Relaxed structures: C2/m Ni3Sn4(100) on Cmc21 Si2N2O(110)

5 cells of Ni3Sn4(100) on 4 of Si2N2O(110), with [001] along [1-10]; the film is strained by +0.3% and −4.0% in the plane and +1.8% along its normal. The learned potential PET-MAD placed the film on the substrate, for up to three pairs of terminations. DFT then relaxed up to 6 Å on each side of the interface, with the rest of the substrate held and the rest of the film rigid, and the same atoms of each slab alone.

The interface (64 N, 30 Ni, 32 O, 64 Si and 40 Sn atoms), relaxed in r2SCAN+rVV10:
230
Lattice="0 5.2174 0 -19.3954 0 0 0 0 43.2" pbc="T T F"
N -18.668 2.259 6.881
N -13.819 2.259 6.881
N -8.97 2.259 6.881
N -4.121 2.259 6.881
Si -17.165 2.621 7.297
Si -12.316 2.621 7.297
Si -7.467 2.621 7.297
Si -2.618 2.621 7.297
O -16.581 4.103 7.407
O -11.732 4.103 7.407
O -6.883 4.103 7.407
O -2.034 4.103 7.407
N -16.215 1.462 8.039
N -11.366 1.462 8.039
N -6.517 1.462 8.039
N -1.668 1.462 8.039
Si -19.368 1.683 8.281
Si -14.519 1.683 8.281
Si -9.67 1.683 8.281
Si -4.821 1.683 8.281
Si -16.969 0.007 8.56
Si -12.12 0.007 8.56
Si -7.272 0.007 8.56
Si -2.423 0.007 8.56
N -18.65 0.19 8.848
N -13.802 0.19 8.848
N -8.953 0.19 8.848
N -4.104 0.19 8.848
O -19.175 2.77 9.515
O -14.326 2.77 9.515
O -9.477 2.77 9.515
O -4.628 2.77 9.515
Si -14.55 4.314 9.966
Si -9.701 4.314 9.966
Si -4.852 4.314 9.966
Si -0.003 4.314 9.966
N -16.228 4.71 10.024
N -11.379 4.71 10.024
N -6.53 4.71 10.024
N -1.681 4.71 10.024
N -18.648 4.506 11.505
N -13.799 4.506 11.505
N -8.95 4.506 11.505
N -4.102 4.506 11.505
Si -16.975 4.879 11.568
Si -12.126 4.879 11.568
Si -7.278 4.879 11.568
Si -2.429 4.879 11.568
O -16.716 1.174 12.098
O -11.867 1.174 12.098
O -7.019 1.174 12.098
O -2.17 1.174 12.098
N -16.222 3.775 12.659
N -11.373 3.775 12.659
N -6.524 3.775 12.659
N -1.675 3.775 12.659
Si -14.548 4.005 12.975
Si -9.699 4.005 12.975
Si -4.85 4.005 12.975
Si -0.001 4.005 12.975
Si -16.972 2.328 13.213
Si -12.123 2.328 13.213
Si -7.274 2.328 13.213
Si -2.425 2.328 13.213
N -18.646 2.558 13.529
N -13.797 2.558 13.529
N -8.948 2.558 13.529
N -4.1 2.558 13.529
O -19.141 5.16 14.089
O -14.292 5.16 14.089
O -9.443 5.16 14.089
O -4.594 5.16 14.089
Si -14.548 1.455 14.625
Si -9.699 1.455 14.625
Si -4.85 1.455 14.625
Si -0.001 1.455 14.625
N -16.222 1.84 14.69
N -11.373 1.84 14.69
N -6.524 1.84 14.69
N -1.675 1.84 14.69
N -18.646 1.605 16.166
N -13.797 1.605 16.166
N -8.948 1.605 16.166
N -4.1 1.605 16.166
Si -16.972 1.991 16.232
Si -12.123 1.991 16.232
Si -7.274 1.991 16.232
Si -2.425 1.991 16.232
O -16.716 3.503 16.767
O -11.867 3.503 16.767
O -7.019 3.503 16.767
O -2.17 3.503 16.767
N -16.222 0.887 17.327
N -11.373 0.887 17.327
N -6.524 0.887 17.327
N -1.675 0.887 17.327
Si -14.548 1.118 17.643
Si -9.699 1.118 17.643
Si -4.85 1.118 17.643
Si -0.001 1.118 17.643
Si -16.972 4.658 17.881
Si -12.123 4.658 17.881
Si -7.274 4.658 17.881
Si -2.425 4.658 17.881
N -18.646 4.888 18.197
N -13.797 4.888 18.197
N -8.948 4.888 18.197
N -4.1 4.888 18.197
O -19.141 2.272 18.758
O -14.292 2.272 18.758
O -9.443 2.272 18.758
O -4.594 2.272 18.758
Si -14.549 3.785 19.288
Si -9.701 3.78 19.286
Si -4.853 3.783 19.292
Si -0.003 3.784 19.294
N -11.373 4.147 19.341
N -16.226 4.155 19.353
N -6.526 4.174 19.36
N -1.678 4.169 19.365
N -18.65 3.949 20.845
N -8.955 3.934 20.831
N -4.105 3.929 20.837
N -13.794 3.973 20.823
Si -12.113 4.341 20.878
Si -7.282 4.316 20.904
Si -2.438 4.347 20.904
Si -16.968 4.35 20.894
O -16.735 0.676 21.337
O -11.843 0.663 21.313
O -2.217 0.667 21.387
O -7.047 0.606 21.456
N -11.36 3.248 21.991
N -6.548 3.197 21.985
N -16.218 3.272 22.021
N -1.683 3.259 22.033
Si -19.387 3.439 22.313
Si -4.887 3.442 22.301
Si -14.527 3.479 22.3
Si -9.69 3.455 22.309
Si -16.93 1.767 22.534
Si -12.089 1.76 22.492
Si -2.475 1.795 22.539
Si -7.241 1.74 22.611
N -18.637 1.969 22.826
N -13.77 2.01 22.769
N -8.937 2.015 22.918
N -4.146 2.004 22.872
O -14.157 4.596 23.446
O -9.39 4.585 23.448
O -4.662 4.593 23.416
O -19.052 4.565 23.481
Si -14.467 0.92 23.925
Si -0.059 0.871 23.867
N -16.142 1.199 23.916
Si -9.76 0.867 23.967
Si -4.893 0.883 24.013
N -11.418 1.192 23.95
N -1.733 1.196 23.966
N -6.547 1.298 24.112
Ni -12.62 1.732 25.33
Ni -8.19 1.818 25.255
Ni -3.061 0.761 25.396
Ni -16.196 1.912 25.602
Ni -0.934 1.993 25.571
Sn -10.401 3.086 26.175
Sn -18.24 3.205 26.247
Sn -2.875 3.474 26.243
Sn -14.301 3.36 26.285
Sn -6.459 3.408 26.284
Sn -8.559 0.391 27.227
Sn -12.405 0.349 27.347
Sn -4.664 0.563 27.274
Sn -16.273 0.327 27.432
Sn -0.742 0.352 27.363
Ni -12.348 2.938 27.936
Ni -8.492 3.012 27.926
Ni -16.277 2.939 27.973
Ni -0.782 2.982 27.978
Ni -4.652 3.057 28.067
Ni -10.444 4.497 28.698
Ni -2.736 4.544 28.75
Ni -6.576 4.607 28.705
Ni -18.207 4.486 28.76
Ni -14.313 4.461 28.793
Sn -10.408 1.843 29.248
Sn -14.305 1.84 29.284
Sn -18.239 1.855 29.297
Sn -6.617 1.903 29.274
Sn -2.701 1.878 29.288
Sn -8.511 4.169 30.434
Sn -0.77 4.155 30.446
Sn -16.271 4.136 30.478
Sn -12.363 4.141 30.459
Sn -4.651 4.181 30.468
Ni -18.21 0.385 31.317
Ni -14.331 0.385 31.317
Ni -10.452 0.385 31.317
Ni -6.573 0.385 31.317
Ni -2.694 0.385 31.317
Sn -16.271 1.778 32.215
Sn -12.392 1.778 32.215
Sn -8.512 1.778 32.215
Sn -4.633 1.778 32.215
Sn -0.754 1.778 32.215
Sn -18.212 4.156 33.381
Sn -14.333 4.156 33.381
Sn -10.453 4.156 33.381
Sn -6.574 4.156 33.381
Sn -2.695 4.156 33.381
Ni -18.21 1.485 33.884
Ni -14.331 1.485 33.884
Ni -10.452 1.485 33.884
Ni -6.573 1.485 33.884
Ni -2.694 1.485 33.884
Ni -16.272 3.016 34.593
Ni -12.393 3.016 34.593
Ni -8.514 3.016 34.593
Ni -4.635 3.016 34.593
Ni -0.756 3.016 34.593
Sn -16.273 0.332 35.426
Sn -12.394 0.332 35.426
Sn -8.515 0.332 35.426
Sn -4.636 0.332 35.426
Sn -0.757 0.332 35.426
Sn -18.21 2.583 36.371
Sn -14.331 2.583 36.371
Sn -10.452 2.583 36.371
Sn -6.573 2.583 36.371
Sn -2.694 2.583 36.371

The strained slab of C2/m Ni3Sn4(100) alone (30 Ni and 40 Sn atoms), relaxed in r2SCAN+rVV10:
70
Lattice="0 5.2174 0 -19.3954 0 0 0 0 25.6" pbc="T T F"
Sn -15.091 4.483 6.944
Ni -15.178 1.758 7.917
Sn -17.471 2.805 7.916
Ni -8.864 2.476 8.109
Ni -0.465 2.516 8.214
Sn -6.548 3.296 8.516
Sn -2.737 3.716 8.464
Sn -11.048 3.625 8.552
Ni -13.838 3.522 8.917
Sn -0.232 0.089 9.034
Sn -12.952 0.799 9.114
Ni -2.477 1.262 9.224
Sn -8.659 0.323 9.406
Sn -4.837 0.438 9.414
Sn -16.211 0.23 9.619
Ni -16.137 2.933 10.169
Ni -4.613 2.931 10.263
Ni -8.546 3.028 10.395
Ni -0.796 3.041 10.423
Ni -12.37 2.903 10.607
Ni -18.171 4.455 11.008
Ni -6.575 4.491 10.969
Ni -2.759 4.543 11.034
Ni -14.268 4.496 11.132
Ni -10.523 4.464 11.054
Sn -18.185 1.811 11.433
Sn -10.406 1.736 11.52
Sn -6.63 1.811 11.537
Sn -14.386 1.825 11.618
Sn -2.679 1.857 11.624
Sn -16.276 4.139 12.748
Sn -8.512 4.164 12.741
Sn -4.652 4.167 12.703
Sn -0.745 4.193 12.721
Sn -12.371 4.173 12.839
Ni -18.206 0.375 13.621
Ni -14.327 0.375 13.621
Ni -10.447 0.375 13.621
Ni -6.568 0.375 13.621
Ni -2.689 0.375 13.621
Sn -16.266 1.769 14.519
Sn -12.387 1.769 14.519
Sn -8.508 1.769 14.519
Sn -4.629 1.769 14.519
Sn -0.75 1.769 14.519
Sn -18.207 4.146 15.685
Sn -14.328 4.146 15.685
Sn -10.449 4.146 15.685
Sn -6.57 4.146 15.685
Sn -2.691 4.146 15.685
Ni -18.205 1.476 16.188
Ni -14.326 1.476 16.188
Ni -10.447 1.476 16.188
Ni -6.568 1.476 16.188
Ni -2.689 1.476 16.188
Ni -16.267 3.006 16.897
Ni -12.388 3.006 16.897
Ni -8.509 3.006 16.897
Ni -4.63 3.006 16.897
Ni -0.751 3.006 16.897
Sn -16.268 0.323 17.73
Sn -12.39 0.323 17.73
Sn -8.51 0.323 17.73
Sn -4.631 0.323 17.73
Sn -0.752 0.323 17.73
Sn -18.206 2.574 18.675
Sn -14.326 2.574 18.675
Sn -10.447 2.574 18.675
Sn -6.568 2.574 18.675
Sn -2.689 2.574 18.675

The interface (64 N, 30 Ni, 32 O, 64 Si and 40 Sn atoms), relaxed in r2SCAN+rVV10:
230
Lattice="0 5.2174 0 -19.3954 0 0 0 0 43.2" pbc="T T F"
N -18.668 2.259 6.834
N -13.819 2.259 6.834
N -8.97 2.259 6.834
N -4.121 2.259 6.834
Si -17.165 2.621 7.25
Si -12.316 2.621 7.25
Si -7.467 2.621 7.25
Si -2.618 2.621 7.25
O -16.581 4.103 7.36
O -11.732 4.103 7.36
O -6.883 4.103 7.36
O -2.034 4.103 7.36
N -16.215 1.462 7.992
N -11.366 1.462 7.992
N -6.517 1.462 7.992
N -1.668 1.462 7.992
Si -19.368 1.683 8.234
Si -14.519 1.683 8.234
Si -9.67 1.683 8.234
Si -4.821 1.683 8.234
Si -16.969 0.007 8.513
Si -12.12 0.007 8.513
Si -7.272 0.007 8.513
Si -2.423 0.007 8.513
N -18.65 0.19 8.801
N -13.802 0.19 8.801
N -8.953 0.19 8.801
N -4.104 0.19 8.801
O -19.175 2.77 9.468
O -14.326 2.77 9.468
O -9.477 2.77 9.468
O -4.628 2.77 9.468
Si -14.55 4.314 9.919
Si -9.701 4.314 9.919
Si -4.852 4.314 9.919
Si -0.003 4.314 9.919
N -16.228 4.71 9.977
N -11.379 4.71 9.977
N -6.53 4.71 9.977
N -1.681 4.71 9.977
N -18.648 4.506 11.457
N -13.799 4.506 11.457
N -8.95 4.506 11.457
N -4.102 4.506 11.457
Si -16.975 4.879 11.521
Si -12.126 4.879 11.521
Si -7.278 4.879 11.521
Si -2.429 4.879 11.521
O -16.716 1.174 12.051
O -11.867 1.174 12.051
O -7.019 1.174 12.051
O -2.17 1.174 12.051
N -16.222 3.775 12.612
N -11.373 3.775 12.612
N -6.524 3.775 12.612
N -1.675 3.775 12.612
Si -14.548 4.005 12.928
Si -9.699 4.005 12.928
Si -4.85 4.005 12.928
Si -0.001 4.005 12.928
Si -16.972 2.328 13.166
Si -12.123 2.328 13.166
Si -7.274 2.328 13.166
Si -2.425 2.328 13.166
N -18.646 2.558 13.482
N -13.797 2.558 13.482
N -8.948 2.558 13.482
N -4.1 2.558 13.482
O -19.141 5.16 14.042
O -14.292 5.16 14.042
O -9.443 5.16 14.042
O -4.594 5.16 14.042
Si -14.548 1.455 14.578
Si -9.699 1.455 14.578
Si -4.85 1.455 14.578
Si -0.001 1.455 14.578
N -16.222 1.84 14.643
N -11.373 1.84 14.643
N -6.524 1.84 14.643
N -1.675 1.84 14.643
N -18.646 1.605 16.119
N -13.797 1.605 16.119
N -8.948 1.605 16.119
N -4.1 1.605 16.119
Si -16.972 1.991 16.184
Si -12.123 1.991 16.184
Si -7.274 1.991 16.184
Si -2.425 1.991 16.184
O -16.716 3.503 16.72
O -11.867 3.503 16.72
O -7.019 3.503 16.72
O -2.17 3.503 16.72
N -16.222 0.887 17.28
N -11.373 0.887 17.28
N -6.524 0.887 17.28
N -1.675 0.887 17.28
Si -14.548 1.118 17.596
Si -9.699 1.118 17.596
Si -4.85 1.118 17.596
Si -0.001 1.118 17.596
Si -16.972 4.658 17.834
Si -12.123 4.658 17.834
Si -7.274 4.658 17.834
Si -2.425 4.658 17.834
N -18.646 4.888 18.15
N -13.797 4.888 18.15
N -8.948 4.888 18.15
N -4.1 4.888 18.15
O -19.141 2.272 18.711
O -14.292 2.272 18.711
O -9.443 2.272 18.711
O -4.594 2.272 18.711
Si -14.552 3.786 19.249
Si -9.7 3.785 19.241
Si -4.853 3.783 19.239
Si -19.392 3.78 19.261
N -6.524 4.149 19.283
N -16.227 4.195 19.341
N -11.376 4.165 19.306
N -1.668 4.166 19.3
N -18.654 3.914 20.83
N -13.791 3.934 20.791
N -8.944 3.974 20.772
N -4.101 3.969 20.776
Si -12.113 4.355 20.849
Si -7.277 4.401 20.801
Si -2.434 4.382 20.821
Si -16.98 4.321 20.902
O -7.011 0.74 21.172
O -2.207 0.716 21.245
O -11.909 0.677 21.317
O -16.799 0.601 21.513
N -6.537 3.341 21.928
N -1.696 3.301 21.945
N -16.218 3.196 21.982
N -11.346 3.284 21.962
Si -14.541 3.424 22.248
Si -9.653 3.445 22.254
Si -4.864 3.508 22.259
Si -0.028 3.487 22.328
Si -7.254 1.828 22.355
Si -2.496 1.831 22.391
Si -12.043 1.793 22.494
Si -16.964 1.764 22.655
N -8.912 1.975 22.741
N -4.151 2.036 22.784
N -13.717 2.043 22.883
N -18.654 2.07 23.022
O -9.299 4.539 23.413
O -14.264 4.604 23.392
O -4.542 4.628 23.401
O -19.201 4.663 23.456
N -6.541 1.303 23.785
Si -9.543 0.852 23.943
N -11.218 1.272 23.88
N -1.829 1.35 23.863
Si -14.469 0.943 24.025
Si -4.897 0.918 23.951
Si -0.204 0.927 24.034
N -16.126 1.314 24.065
Sn -13.63 3.598 25.466
Sn -2.75 2.239 25.567
Sn -6.992 2.257 25.592
Sn -11.081 2.287 25.724
Ni -15.737 1.993 25.848
Sn -18.137 2.464 25.846
Ni -13.357 0.981 26.164
Ni -9.027 1.008 26.279
Ni -4.803 1.016 26.292
Ni -0.651 1.035 26.429
Sn -6.922 4.834 26.961
Sn -2.85 4.798 27.008
Sn -10.915 4.831 27.16
Sn -15.215 5.017 27.313
Sn -18.462 4.757 27.462
Sn -4.99 2.47 28.324
Sn -12.886 2.365 28.42
Sn -8.881 2.445 28.388
Sn -16.516 2.357 28.469
Sn -1.118 2.423 28.457
Ni -4.948 5.05 28.702
Ni -12.87 4.979 28.779
Ni -8.848 5.039 28.803
Ni -1.155 5.021 28.973
Ni -16.678 4.977 29.261
Ni -10.849 3.555 29.744
Ni -6.9 3.565 29.744
Ni -18.588 3.481 29.821
Ni -3.091 3.553 29.773
Ni -14.676 3.512 29.887
Sn -10.825 0.922 30.247
Sn -6.906 0.934 30.23
Sn -3.121 0.932 30.272
Sn -18.641 0.919 30.366
Sn -14.65 0.883 30.383
Sn -16.638 3.797 31.525
Sn -12.759 3.797 31.525
Sn -8.88 3.797 31.525
Sn -5.001 3.797 31.525
Sn -1.122 3.797 31.525
Ni -18.578 2.377 32.357
Ni -14.699 2.377 32.357
Ni -10.82 2.377 32.357
Ni -6.941 2.377 32.357
Ni -3.062 2.377 32.357
Sn -16.639 0.959 33.218
Sn -12.76 0.959 33.218
Sn -8.881 0.959 33.218
Sn -5.002 0.959 33.218
Sn -1.123 0.959 33.218
Sn -18.579 3.742 34.52
Sn -14.7 3.742 34.52
Sn -10.821 3.742 34.52
Sn -6.942 3.742 34.52
Sn -3.063 3.742 34.52
Ni -18.58 1.181 34.878
Ni -14.701 1.181 34.878
Ni -10.822 1.181 34.878
Ni -6.943 1.181 34.878
Ni -3.064 1.181 34.878
Ni -16.639 4.929 35.573
Ni -12.76 4.929 35.573
Ni -8.881 4.929 35.573
Ni -5.002 4.929 35.573
Ni -1.123 4.929 35.573
Sn -16.641 2.237 36.392
Sn -12.762 2.237 36.392
Sn -8.883 2.237 36.392
Sn -5.004 2.237 36.392
Sn -1.125 2.237 36.392

The strained slab of C2/m Ni3Sn4(100) alone (30 Ni and 40 Sn atoms), relaxed in r2SCAN+rVV10:
70
Lattice="0 5.2174 0 -19.3954 0 0 0 0 24" pbc="T T F"
Sn -18.571 2.232 6.556
Sn -14.692 2.232 6.556
Sn -10.812 2.232 6.556
Sn -6.933 2.232 6.556
Sn -3.054 2.232 6.556
Ni -16.631 0.953 7.525
Ni -12.752 0.953 7.525
Ni -8.873 0.953 7.525
Ni -4.993 0.953 7.525
Ni -1.115 0.953 7.525
Sn -18.57 4.637 8.224
Sn -14.691 4.637 8.224
Sn -10.812 4.637 8.224
Sn -6.933 4.637 8.224
Sn -3.054 4.637 8.224
Sn -16.631 2.43 9.463
Sn -12.752 2.43 9.462
Sn -8.873 2.43 9.462
Sn -4.994 2.43 9.463
Sn -1.114 2.43 9.463
Ni -16.631 5.022 9.971
Ni -12.752 5.022 9.97
Ni -8.873 5.022 9.97
Ni -4.994 5.022 9.97
Ni -1.114 5.022 9.971
Ni -18.57 3.557 10.847
Ni -14.691 3.557 10.847
Ni -10.812 3.557 10.847
Ni -6.933 3.557 10.847
Ni -3.054 3.557 10.847
Sn -18.57 0.945 11.329
Sn -14.691 0.945 11.329
Sn -10.812 0.945 11.329
Sn -6.933 0.945 11.329
Sn -3.054 0.945 11.329
Sn -16.63 3.853 12.548
Sn -12.751 3.853 12.548
Sn -8.872 3.853 12.548
Sn -4.993 3.853 12.548
Sn -1.114 3.853 12.548
Ni -18.57 2.433 13.38
Ni -14.691 2.433 13.38
Ni -10.812 2.433 13.38
Ni -6.933 2.433 13.38
Ni -3.054 2.433 13.38
Sn -16.631 1.014 14.24
Sn -12.752 1.014 14.24
Sn -8.873 1.014 14.24
Sn -4.994 1.014 14.24
Sn -1.115 1.014 14.24
Sn -18.571 3.798 15.543
Sn -14.692 3.798 15.543
Sn -10.813 3.798 15.543
Sn -6.934 3.798 15.543
Sn -3.054 3.798 15.543
Ni -18.572 1.236 15.901
Ni -14.693 1.236 15.901
Ni -10.814 1.236 15.901
Ni -6.935 1.236 15.901
Ni -3.056 1.236 15.901
Ni -16.631 4.984 16.596
Ni -12.752 4.984 16.596
Ni -8.873 4.984 16.596
Ni -4.994 4.984 16.596
Ni -1.115 4.984 16.596
Sn -16.633 2.292 17.414
Sn -12.754 2.292 17.414
Sn -8.875 2.292 17.414
Sn -4.996 2.292 17.414
Sn -1.117 2.292 17.414

The interface (64 N, 30 Ni, 32 O, 64 Si and 40 Sn atoms), relaxed in r2SCAN+rVV10:
230
Lattice="0 5.2174 0 -19.3954 0 0 0 0 43.2" pbc="T T F"
N -18.668 2.259 6.896
N -13.819 2.259 6.896
N -8.97 2.259 6.896
N -4.121 2.259 6.896
Si -17.165 2.621 7.312
Si -12.316 2.621 7.312
Si -7.467 2.621 7.312
Si -2.618 2.621 7.312
O -16.581 4.103 7.422
O -11.732 4.103 7.422
O -6.883 4.103 7.422
O -2.034 4.103 7.422
N -16.215 1.462 8.054
N -11.366 1.462 8.054
N -6.517 1.462 8.054
N -1.668 1.462 8.054
Si -19.368 1.683 8.295
Si -14.519 1.683 8.295
Si -9.67 1.683 8.295
Si -4.821 1.683 8.295
Si -16.969 0.007 8.575
Si -12.12 0.007 8.575
Si -7.272 0.007 8.575
Si -2.423 0.007 8.575
N -18.65 0.19 8.863
N -13.802 0.19 8.863
N -8.953 0.19 8.863
N -4.104 0.19 8.863
O -19.175 2.77 9.53
O -14.326 2.77 9.53
O -9.477 2.77 9.53
O -4.628 2.77 9.53
Si -14.55 4.314 9.98
Si -9.701 4.314 9.98
Si -4.852 4.314 9.98
Si -0.003 4.314 9.98
N -16.228 4.71 10.039
N -11.379 4.71 10.039
N -6.53 4.71 10.039
N -1.681 4.71 10.039
N -18.648 4.506 11.519
N -13.799 4.506 11.519
N -8.95 4.506 11.519
N -4.102 4.506 11.519
Si -16.975 4.879 11.583
Si -12.126 4.879 11.583
Si -7.278 4.879 11.583
Si -2.429 4.879 11.583
O -16.716 1.174 12.113
O -11.867 1.174 12.113
O -7.019 1.174 12.113
O -2.17 1.174 12.113
N -16.222 3.775 12.674
N -11.373 3.775 12.674
N -6.524 3.775 12.674
N -1.675 3.775 12.674
Si -14.548 4.005 12.99
Si -9.699 4.005 12.99
Si -4.85 4.005 12.99
Si -0.001 4.005 12.99
Si -16.972 2.328 13.228
Si -12.123 2.328 13.228
Si -7.274 2.328 13.228
Si -2.425 2.328 13.228
N -18.646 2.558 13.544
N -13.797 2.558 13.544
N -8.948 2.558 13.544
N -4.1 2.558 13.544
O -19.141 5.16 14.104
O -14.292 5.16 14.104
O -9.443 5.16 14.104
O -4.594 5.16 14.104
Si -14.548 1.455 14.639
Si -9.699 1.455 14.639
Si -4.85 1.455 14.639
Si -0.001 1.455 14.639
N -16.222 1.84 14.704
N -11.373 1.84 14.704
N -6.524 1.84 14.704
N -1.675 1.84 14.704
N -18.646 1.605 16.181
N -13.797 1.605 16.181
N -8.948 1.605 16.181
N -4.1 1.605 16.181
Si -16.972 1.991 16.246
Si -12.123 1.991 16.246
Si -7.274 1.991 16.246
Si -2.425 1.991 16.246
O -16.716 3.503 16.782
O -11.867 3.503 16.782
O -7.019 3.503 16.782
O -2.17 3.503 16.782
N -16.222 0.887 17.342
N -11.373 0.887 17.342
N -6.524 0.887 17.342
N -1.675 0.887 17.342
Si -14.548 1.118 17.658
Si -9.699 1.118 17.658
Si -4.85 1.118 17.658
Si -0.001 1.118 17.658
Si -16.972 4.658 17.896
Si -12.123 4.658 17.896
Si -7.274 4.658 17.896
Si -2.425 4.658 17.896
N -18.646 4.888 18.212
N -13.797 4.888 18.212
N -8.948 4.888 18.212
N -4.1 4.888 18.212
O -19.141 2.272 18.773
O -14.292 2.272 18.773
O -9.443 2.272 18.773
O -4.594 2.272 18.773
Si -14.549 3.788 19.298
Si -9.697 3.778 19.317
Si -4.857 3.782 19.303
Si -0.003 3.787 19.302
N -16.221 4.181 19.364
N -11.369 4.154 19.366
N -6.532 4.157 19.389
N -1.678 4.181 19.376
N -4.094 3.911 20.846
N -18.642 3.97 20.831
N -13.799 3.984 20.828
N -8.96 3.891 20.883
Si -12.12 4.345 20.903
Si -2.412 4.291 20.931
Si -16.975 4.369 20.895
Si -7.28 4.283 20.952
O -11.892 0.671 21.34
O -7.098 0.598 21.447
O -16.713 0.659 21.435
O -2.1 0.531 21.575
N -11.409 3.238 22.033
N -1.641 3.169 21.979
N -16.223 3.277 21.98
N -6.526 3.161 22.066
Si -4.827 3.334 22.291
Si -9.731 3.385 22.342
Si -19.377 3.484 22.308
Si -14.559 3.498 22.28
Si -12.164 1.745 22.544
Si -2.323 1.738 22.637
Si -16.921 1.818 22.553
Si -7.311 1.679 22.668
N -13.848 2.034 22.792
N -9.019 1.933 22.948
N -4.029 1.908 22.859
N -18.572 2.087 22.902
O -4.426 4.463 23.441
O -14.36 4.641 23.444
O -19.216 4.69 23.39
O -9.467 4.512 23.556
Si -4.873 0.782 23.844
Si -14.512 0.992 24.021
N -6.498 1.072 24.006
N -11.568 1.151 24.012
Si -9.892 0.893 24.109
Si -19.22 0.974 24.084
N -16.196 1.435 24.077
N -1.488 1.541 24.139
Ni -17.35 0.675 25.525
Sn -16.881 3.28 25.522
Ni -12.945 1.067 25.63
Sn -1.581 3.32 25.599
Sn -13.017 3.639 25.626
Sn -5.405 3.588 25.785
Sn -9.18 3.671 25.753
Ni -5.495 1.046 25.935
Ni -1.492 0.709 25.965
Ni -9.207 1.119 26.238
Ni -18.896 2.293 26.821
Ni -14.919 2.515 26.968
Ni -3.479 2.459 27.019
Ni -11.177 2.642 27.078
Ni -7.292 2.613 27.143
Sn -15.031 5.18 27.209
Sn -18.932 4.942 27.276
Sn -3.469 5.144 27.344
Sn -11.2 0.044 27.405
Sn -7.295 0.015 27.486
Sn -1.441 2.125 28.57
Sn -16.955 2.182 28.572
Sn -5.361 2.223 28.746
Sn -13.085 2.272 28.712
Sn -9.251 2.253 28.745
Ni -18.911 3.598 29.4
Ni -3.366 3.645 29.417
Ni -15.065 3.696 29.39
Ni -11.163 3.74 29.489
Ni -7.293 3.709 29.512
Sn -17 5.074 30.302
Sn -13.131 5.101 30.335
Sn -1.445 5.053 30.319
Sn -9.222 5.121 30.38
Sn -5.313 5.065 30.358
Sn -18.921 2.2 31.511
Sn -15.042 2.2 31.511
Sn -11.163 2.2 31.511
Sn -7.284 2.2 31.511
Sn -3.404 2.2 31.511
Ni -18.919 4.803 32.048
Ni -15.04 4.803 32.048
Ni -11.161 4.803 32.048
Ni -7.282 4.803 32.048
Ni -3.403 4.803 32.048
Ni -16.98 1.078 32.843
Ni -13.101 1.078 32.843
Ni -9.222 1.078 32.843
Ni -5.343 1.078 32.843
Ni -1.464 1.078 32.843
Sn -16.98 3.687 33.4
Sn -13.101 3.687 33.4
Sn -9.222 3.687 33.4
Sn -5.343 3.687 33.4
Sn -1.464 3.687 33.4
Sn -18.919 0.684 34.641
Sn -15.04 0.684 34.641
Sn -11.161 0.684 34.641
Sn -7.282 0.684 34.641
Sn -3.403 0.684 34.641
Ni -16.981 2.183 35.303
Ni -13.102 2.183 35.303
Ni -9.223 2.183 35.303
Ni -5.344 2.183 35.303
Ni -1.465 2.183 35.303
Sn -18.921 3.439 36.281
Sn -15.041 3.439 36.281
Sn -11.162 3.439 36.281
Sn -7.283 3.439 36.281
Sn -3.404 3.439 36.281

The strained slab of C2/m Ni3Sn4(100) alone (30 Ni and 40 Sn atoms), relaxed in r2SCAN+rVV10:
70
Lattice="0 5.2174 0 -19.3954 0 0 0 0 24" pbc="T T F"
Sn -16.996 3.616 6.626
Sn -13.117 3.616 6.627
Sn -9.237 3.616 6.627
Sn -5.358 3.616 6.626
Sn -1.48 3.616 6.626
Ni -16.996 1.078 7.359
Ni -13.117 1.077 7.359
Ni -9.238 1.077 7.359
Ni -5.358 1.078 7.359
Ni -1.48 1.077 7.359
Ni -18.936 2.558 8.086
Ni -15.057 2.558 8.088
Ni -11.178 2.558 8.086
Ni -7.298 2.558 8.088
Ni -3.419 2.558 8.088
Sn -18.936 5.135 8.451
Sn -15.057 5.135 8.451
Sn -11.177 5.134 8.451
Sn -7.298 5.135 8.451
Sn -3.419 5.135 8.451
Sn -13.117 2.301 9.75
Sn -9.238 2.301 9.75
Sn -16.997 2.301 9.75
Sn -5.359 2.301 9.75
Sn -1.48 2.301 9.75
Ni -18.936 3.732 10.607
Ni -15.057 3.731 10.606
Ni -11.178 3.731 10.607
Ni -7.299 3.731 10.607
Ni -3.42 3.731 10.607
Sn -16.996 5.156 11.443
Sn -13.117 5.156 11.443
Sn -9.238 5.156 11.443
Sn -5.359 5.156 11.443
Sn -1.48 5.156 11.443
Sn -18.937 2.247 12.64
Sn -15.058 2.247 12.64
Sn -11.179 2.247 12.64
Sn -7.3 2.247 12.64
Sn -3.421 2.247 12.64
Ni -18.936 4.851 13.177
Ni -15.057 4.851 13.177
Ni -11.178 4.851 13.177
Ni -7.298 4.851 13.177
Ni -3.419 4.851 13.177
Ni -16.996 1.125 13.972
Ni -13.117 1.125 13.972
Ni -9.238 1.125 13.972
Ni -5.359 1.125 13.972
Ni -1.48 1.125 13.972
Sn -16.997 3.735 14.53
Sn -13.118 3.735 14.53
Sn -9.239 3.735 14.53
Sn -5.36 3.735 14.53
Sn -1.481 3.735 14.53
Sn -18.936 0.731 15.77
Sn -15.056 0.731 15.77
Sn -11.177 0.731 15.77
Sn -7.298 0.731 15.77
Sn -3.419 0.731 15.77
Ni -16.998 2.231 16.432
Ni -13.119 2.231 16.432
Ni -9.24 2.231 16.432
Ni -5.361 2.231 16.432
Ni -1.482 2.231 16.432
Sn -18.937 3.487 17.41
Sn -15.058 3.487 17.41
Sn -11.179 3.487 17.41
Sn -7.3 3.487 17.41
Sn -3.421 3.487 17.41
